Relaxed structures from a DFT study of tBuCOOH adsorbed on amorphous Si2N2O with 1.7 NH2, 3.4 OH and 3.4 NH per nm²

They can include metastable forms and reference structures, such as a clean host or a free molecule. Learned potentials proposed many of the starting structures, and made any amorphous part.

A slab (C5H34N38O20Si35), relaxed in r2SCAN+rVV10 with the first 43 atoms held:
132
Lattice="10.922 0 0 0.0679 10.7905 0 0 0 33" pbc="T T F"
H 0.708 9.594 5
H 10.115 7.177 5.79
N 0.896 10.101 5.853
H 7.609 5.787 5.981
H 4.85 7.588 6.139
H 3.106 3.447 6.18
H 0.412 4.178 6.151
H 6.426 8.573 6.28
H 3.903 5.499 6.486
H 7.761 3.693 6.649
O 9.733 1.228 6.785
H 4.053 0.94 6.923
N 7.094 8.241 6.956
Si 10.594 10.637 6.956
N 2.712 3.195 7.079
Si 4.576 6.609 7.206
Si 7.427 6.565 7.23
Si 10.137 7.73 7.165
N 9.49 9.339 7.226
N 7.232 0.273 7.261
Si 1.631 9.395 7.302
H 3.095 9.39 7.338
N 7.762 3.068 7.436
Si 1.142 3.917 7.402
H 6.286 0.528 7.525
Si 8.35 1.5 7.583
N 0.922 7.84 7.628
Si 3.59 1.934 7.909
Si 7.85 9.495 7.861
N 6.018 6.035 8.082
N 8.939 6.819 8.06
N 0.775 10.541 8.269
N 3.588 7.161 8.469
O 0.424 2.97 8.571
N 1.164 5.246 8.554
Si 1.85 6.815 8.665
O 4.874 2.335 8.835
O 2.588 1.441 9.069
Si 8.107 3.356 9.133
N 8.503 1.684 9.304
N 9.365 4.446 9.44
Si 9.002 6.091 9.548
Si 0.161 4.258 9.594
Si 1.458 0.441 9.608
N 7.651 9.658 9.61
Si 6.165 5.466 9.73
N 6.687 3.828 9.953
Si 3.832 7.169 10.185
Si 7.763 0.538 10.253
Si 5.567 2.566 10.289
O 10.336 6.608 10.291
N 2.102 7.256 10.347
O 2.453 10.033 10.268
N 7.523 6.311 10.392
O 4.795 5.886 10.498
N 0.435 1.042 10.887
N 6.261 1.106 10.964
O 4.398 8.362 11.142
Si 1.798 8.781 11.06
N 0.13 9.11 11.062
O 4.595 3.359 11.297
N 0.416 4.02 11.325
Si 7.959 9.214 11.319
N 8.796 10.732 11.532
Si 10.425 7.642 11.551
Si 10.464 10.616 11.678
Si 0.834 2.419 11.874
Si 8.008 6.424 12.035
N 8.828 7.924 11.973
N 2.454 2.228 12.336
N 6.63 9.338 12.414
Si 5.929 0.186 12.454
Si 3.688 3.367 12.607
Si 3.973 8.985 12.634
Si 10.736 5.076 12.719
N 0.363 6.745 12.704
N 2.304 8.682 12.71
N 8.974 5.167 12.769
N 4.317 10.677 12.778
O 3.193 4.817 13.108
O 10.902 2.14 13.266
N 6.876 6.491 13.298
O 10.72 10.46 13.303
Si 3.244 1.129 13.429
O 6.613 1.011 13.692
Si 6.453 8.121 13.718
O 6.758 3.735 13.774
Si 1.371 7.674 13.779
N 4.378 2.416 13.889
Si 7.67 5.069 13.986
N 4.747 8.196 13.956
N 0.618 4.566 14.145
Si 0.33 0.865 14.228
H 4.277 7.322 14.206
Si 6.045 2.386 14.362
N 2.012 0.658 14.516
Si 2.25 5.008 14.463
H 0.323 3.7 14.567
H 10.76 9.064 14.552
N 2.366 6.677 14.761
O 0.516 8.479 14.913
O 7.265 8.511 15.068
H 2.281 10.694 15.168
H 4.238 8.959 15.327
H 3.389 3.402 15.437
N 8.039 5.214 15.625
H 6.842 9.201 15.612
H 9.542 0.906 15.655
O 10.503 0.959 15.66
O 2.823 4.141 15.713
H 2.301 6.949 15.736
H 8.521 6.041 15.948
N 6.422 2.313 16.016
O 3.734 9.318 16.147
H 8.295 4.393 16.152
H 6.241 1.447 16.508
H 6.242 3.118 16.598
O 5.697 10.265 16.639
C 4.527 10.04 16.92
H 2.277 0.992 17.312
H 1.817 10.111 17.552
C 2.343 0.129 17.978
H 4.54 1.747 18.18
C 3.865 10.5 18.21
H 3.346 8.444 18.731
C 4.587 0.864 18.82
H 1.897 0.412 18.933
H 5.634 0.597 18.968
C 3.911 9.279 19.148
H 4.938 8.955 19.324
H 4.155 1.128 19.786
H 3.467 9.549 20.108

A slab (C5H34N38O20Si35), relaxed in r2SCAN+rVV10 with the first 43 atoms held:
132
Lattice="10.922 0 0 0.0679 10.7905 0 0 0 33" pbc="T T F"
H 0.708 9.594 5
H 10.115 7.177 5.79
N 0.896 10.101 5.853
H 7.609 5.787 5.981
H 4.85 7.588 6.139
H 3.106 3.447 6.18
H 0.412 4.178 6.151
H 6.426 8.573 6.28
H 3.903 5.499 6.486
H 7.761 3.693 6.649
O 9.733 1.228 6.785
H 4.053 0.94 6.923
N 7.094 8.241 6.956
Si 10.594 10.637 6.956
N 2.712 3.195 7.079
Si 4.576 6.609 7.206
Si 7.427 6.565 7.23
Si 10.137 7.73 7.165
N 9.49 9.339 7.226
N 7.232 0.273 7.261
Si 1.631 9.395 7.302
H 3.095 9.39 7.338
N 7.762 3.068 7.436
Si 1.142 3.917 7.402
H 6.286 0.528 7.525
Si 8.35 1.5 7.583
N 0.922 7.84 7.628
Si 3.59 1.934 7.909
Si 7.85 9.495 7.861
N 6.018 6.035 8.082
N 8.939 6.819 8.06
N 0.775 10.541 8.269
N 3.588 7.161 8.469
O 0.424 2.97 8.571
N 1.164 5.246 8.554
Si 1.85 6.815 8.665
O 4.874 2.335 8.835
O 2.588 1.441 9.069
Si 8.107 3.356 9.133
N 8.503 1.684 9.304
N 9.365 4.446 9.44
Si 9.002 6.091 9.548
Si 0.161 4.258 9.594
Si 1.458 0.44 9.609
N 7.651 9.657 9.61
Si 6.165 5.465 9.729
N 6.686 3.828 9.953
Si 3.832 7.167 10.185
Si 7.763 0.536 10.251
Si 5.567 2.565 10.289
O 10.336 6.607 10.291
N 2.103 7.254 10.347
O 2.454 10.032 10.267
N 7.523 6.311 10.392
O 4.794 5.883 10.497
N 0.437 1.041 10.889
N 6.261 1.103 10.961
O 4.399 8.359 11.143
Si 1.798 8.78 11.06
N 0.131 9.109 11.063
O 4.599 3.355 11.304
N 0.416 4.018 11.325
Si 7.959 9.212 11.318
N 8.796 10.731 11.53
Si 10.425 7.641 11.551
Si 10.464 10.615 11.678
Si 0.836 2.419 11.876
Si 8.007 6.422 12.035
N 8.828 7.922 11.973
N 2.456 2.229 12.34
N 6.63 9.335 12.413
Si 5.929 0.183 12.45
Si 3.692 3.365 12.614
Si 3.975 8.983 12.634
Si 10.736 5.075 12.719
N 0.363 6.744 12.704
N 2.306 8.679 12.711
N 8.974 5.166 12.769
N 4.317 10.676 12.775
O 3.198 4.815 13.116
O 10.904 2.138 13.268
N 6.874 6.488 13.295
O 10.713 10.458 13.303
Si 3.245 1.126 13.43
O 6.615 1.007 13.688
Si 6.454 8.119 13.718
O 6.757 3.733 13.774
Si 1.372 7.673 13.779
N 4.379 2.411 13.897
Si 7.669 5.067 13.985
N 4.749 8.201 13.959
N 0.62 4.565 14.144
Si 0.329 0.86 14.227
H 4.274 7.333 14.222
Si 6.049 2.381 14.362
N 2.01 0.643 14.509
Si 2.251 5.008 14.467
H 0.324 3.699 14.567
H 10.756 9.059 14.551
N 2.366 6.678 14.764
O 0.517 8.479 14.912
O 7.274 8.502 15.065
H 2.279 10.664 15.142
H 4.253 8.999 15.324
H 3.375 3.395 15.455
N 8.036 5.213 15.624
H 6.852 9.182 15.623
H 9.548 0.907 15.665
O 10.51 0.956 15.663
O 2.816 4.143 15.721
H 2.292 6.948 15.739
H 8.512 6.043 15.948
N 6.447 2.297 16.011
H 8.304 4.394 16.148
O 3.751 9.364 16.141
H 6.285 1.421 16.495
H 6.27 3.093 16.606
O 5.737 10.237 16.674
C 4.555 10.05 16.936
H 2.562 1.223 17.028
H 4.144 1.874 17.483
C 3.318 1.241 17.813
H 1.918 9.719 17.818
C 3.875 10.616 18.174
C 2.682 9.756 18.594
H 2.872 1.699 18.698
H 2.991 8.733 18.819
H 5.683 0.533 19.021
C 4.901 10.702 19.304
H 2.235 10.182 19.495
H 5.28 9.714 19.571
H 4.362 0.348 20.186

A slab (C5H34N38O20Si35), relaxed in r2SCAN+rVV10 with the first 43 atoms held:
132
Lattice="10.922 0 0 0.0679 10.7905 0 0 0 33" pbc="T T F"
H 0.708 9.594 5
H 10.115 7.177 5.79
N 0.896 10.101 5.853
H 7.609 5.787 5.981
H 4.85 7.588 6.139
H 3.106 3.447 6.18
H 0.412 4.178 6.151
H 6.426 8.573 6.28
H 3.903 5.499 6.486
H 7.761 3.693 6.649
O 9.733 1.228 6.785
H 4.053 0.94 6.923
N 7.094 8.241 6.956
Si 10.594 10.637 6.956
N 2.712 3.195 7.079
Si 4.576 6.609 7.206
Si 7.427 6.565 7.23
Si 10.137 7.73 7.165
N 9.49 9.339 7.226
N 7.232 0.273 7.261
Si 1.631 9.395 7.302
H 3.095 9.39 7.338
N 7.762 3.068 7.436
Si 1.142 3.917 7.402
H 6.286 0.528 7.525
Si 8.35 1.5 7.583
N 0.922 7.84 7.628
Si 3.59 1.934 7.909
Si 7.85 9.495 7.861
N 6.018 6.035 8.082
N 8.939 6.819 8.06
N 0.775 10.541 8.269
N 3.588 7.161 8.469
O 0.424 2.97 8.571
N 1.164 5.246 8.554
Si 1.85 6.815 8.665
O 4.874 2.335 8.835
O 2.588 1.441 9.069
Si 8.107 3.356 9.133
N 8.503 1.684 9.304
N 9.365 4.446 9.44
Si 9.002 6.091 9.548
Si 0.161 4.258 9.594
Si 1.457 0.44 9.61
N 7.655 9.657 9.608
Si 6.164 5.468 9.73
N 6.687 3.83 9.953
Si 3.831 7.174 10.188
Si 7.767 0.536 10.254
Si 5.568 2.568 10.288
O 10.336 6.61 10.29
N 2.1 7.255 10.347
O 2.448 10.034 10.271
N 7.524 6.31 10.393
O 4.796 5.891 10.499
N 0.433 1.038 10.893
N 6.264 1.107 10.959
O 4.383 8.371 11.141
Si 1.804 8.78 11.069
N 0.134 9.109 11.084
O 4.598 3.361 11.297
N 0.42 4.018 11.322
Si 7.962 9.206 11.311
N 8.796 10.725 11.535
Si 10.426 7.638 11.555
Si 10.463 10.615 11.691
Si 0.834 2.418 11.872
Si 8.01 6.412 12.038
N 8.827 7.916 11.976
N 2.455 2.232 12.326
Si 5.92 0.177 12.437
N 6.624 9.328 12.394
Si 3.685 3.373 12.604
Si 10.744 5.068 12.715
N 0.365 6.737 12.705
N 2.305 8.677 12.722
Si 3.978 8.977 12.657
N 4.309 10.682 12.748
N 8.984 5.153 12.759
O 3.186 4.821 13.11
O 10.905 2.147 13.266
N 6.879 6.452 13.3
O 10.704 10.474 13.325
Si 3.246 1.127 13.411
O 6.612 0.99 13.687
Si 6.434 8.09 13.671
O 6.735 3.711 13.772
Si 1.373 7.667 13.78
N 4.367 2.417 13.886
N 4.771 8.203 13.945
Si 7.689 5.018 13.969
Si 0.329 0.883 14.242
N 0.616 4.565 14.15
Si 6.022 2.358 14.36
H 4.244 7.45 14.384
N 2.018 0.67 14.506
Si 2.25 5.006 14.467
H 10.81 9.114 14.489
H 0.31 3.707 14.58
N 2.352 6.676 14.786
O 0.497 8.482 14.899
O 7.377 8.532 14.949
H 7.514 9.486 15.089
H 2.286 10.741 15.191
H 3.334 3.364 15.434
N 8.147 5.083 15.589
O 10.551 0.991 15.686
O 2.825 4.141 15.717
H 9.639 0.688 15.837
H 2.211 6.914 15.762
H 8.936 5.63 15.893
N 6.327 2.235 16.026
H 7.995 4.263 16.159
H 6.747 1.397 16.401
H 7.971 8.25 16.459
O 8.323 10.518 16.534
H 5.824 2.765 16.717
O 8.392 8.437 17.345
C 8.635 9.728 17.428
H 0.359 10.165 17.672
H 9.715 1.382 18.047
H 10.882 8.605 18.414
C 10.819 9.687 18.537
C 9.356 10.139 18.698
C 9.223 0.864 18.869
H 8.189 1.211 18.927
H 0.455 9.971 19.432
H 9.727 1.142 19.797
H 8.781 8.356 19.813
C 8.725 9.439 19.907
H 7.676 9.721 20.024
H 9.259 9.739 20.81

A slab (C5H34N38O20Si35), relaxed in r2SCAN+rVV10 with the first 43 atoms held:
132
Lattice="10.922 0 0 0.0679 10.7905 0 0 0 33" pbc="T T F"
H 0.708 9.594 5
H 10.115 7.177 5.79
N 0.896 10.101 5.853
H 7.609 5.787 5.981
H 4.85 7.588 6.139
H 3.106 3.447 6.18
H 0.412 4.178 6.151
H 6.426 8.573 6.28
H 3.903 5.499 6.486
H 7.761 3.693 6.649
O 9.733 1.228 6.785
H 4.053 0.94 6.923
N 7.094 8.241 6.956
Si 10.594 10.637 6.956
N 2.712 3.195 7.079
Si 4.576 6.609 7.206
Si 7.427 6.565 7.23
Si 10.137 7.73 7.165
N 9.49 9.339 7.226
N 7.232 0.273 7.261
Si 1.631 9.395 7.302
H 3.095 9.39 7.338
N 7.762 3.068 7.436
Si 1.142 3.917 7.402
H 6.286 0.528 7.525
Si 8.35 1.5 7.583
N 0.922 7.84 7.628
Si 3.59 1.934 7.909
Si 7.85 9.495 7.861
N 6.018 6.035 8.082
N 8.939 6.819 8.06
N 0.775 10.541 8.269
N 3.588 7.161 8.469
O 0.424 2.97 8.571
N 1.164 5.246 8.554
Si 1.85 6.815 8.665
O 4.874 2.335 8.835
O 2.588 1.441 9.069
Si 8.107 3.356 9.133
N 8.503 1.684 9.304
N 9.365 4.446 9.44
Si 9.002 6.091 9.548
Si 0.161 4.258 9.594
Si 1.457 0.44 9.61
N 7.656 9.657 9.608
Si 6.164 5.468 9.73
N 6.687 3.83 9.952
Si 3.831 7.174 10.187
Si 7.768 0.536 10.254
Si 5.568 2.568 10.288
O 10.336 6.611 10.289
N 2.1 7.256 10.347
O 2.448 10.033 10.27
N 7.524 6.31 10.393
O 4.796 5.891 10.499
N 0.434 1.038 10.894
N 6.265 1.106 10.96
O 4.383 8.371 11.141
Si 1.804 8.78 11.069
N 0.134 9.11 11.088
O 4.6 3.363 11.299
N 0.421 4.019 11.322
Si 7.963 9.205 11.311
N 8.796 10.725 11.536
Si 10.426 7.637 11.556
Si 10.463 10.616 11.694
Si 0.837 2.419 11.871
Si 8.01 6.41 12.037
N 8.827 7.914 11.977
N 2.458 2.233 12.324
Si 5.92 0.175 12.435
N 6.624 9.326 12.393
Si 3.688 3.374 12.605
Si 10.745 5.066 12.715
N 0.366 6.735 12.704
N 2.305 8.676 12.721
Si 3.977 8.976 12.656
N 4.309 10.681 12.746
N 8.984 5.151 12.759
O 3.188 4.821 13.113
O 10.908 2.151 13.265
N 6.878 6.449 13.299
O 10.701 10.479 13.33
Si 3.248 1.127 13.409
O 6.613 0.985 13.687
Si 6.432 8.088 13.668
O 6.738 3.71 13.784
Si 1.372 7.666 13.779
N 4.371 2.416 13.886
N 4.77 8.202 13.944
Si 7.692 5.019 13.972
Si 0.329 0.889 14.244
N 0.618 4.565 14.151
Si 6.026 2.353 14.362
H 4.242 7.451 14.384
N 2.019 0.672 14.503
Si 2.25 5.007 14.468
H 10.815 9.122 14.473
H 0.309 3.71 14.585
N 2.35 6.676 14.787
O 0.491 8.483 14.891
O 7.373 8.521 14.95
H 7.523 9.47 15.104
H 2.288 10.747 15.193
H 3.334 3.365 15.441
N 8.151 5.092 15.591
O 10.559 1.012 15.689
O 2.826 4.144 15.72
H 2.213 6.916 15.763
H 9.673 0.653 15.88
H 8.936 5.647 15.892
N 6.337 2.22 16.027
H 8.016 4.269 16.161
H 6.719 1.365 16.403
H 8.051 8.161 16.393
O 8.448 10.413 16.578
H 5.856 2.767 16.721
O 8.534 8.287 17.26
C 8.81 9.567 17.399
H 0.541 10.063 17.462
H 9.891 1.188 18.124
H 0.231 8.427 18.067
C 0.161 9.489 18.308
C 9.632 9.887 18.634
C 9.488 0.591 18.94
H 8.457 0.904 19.122
H 0.787 9.694 19.179
H 9.211 8.001 19.643
H 10.071 0.802 19.838
C 9.128 9.071 19.828
H 8.084 9.3 20.053
H 9.726 9.319 20.707
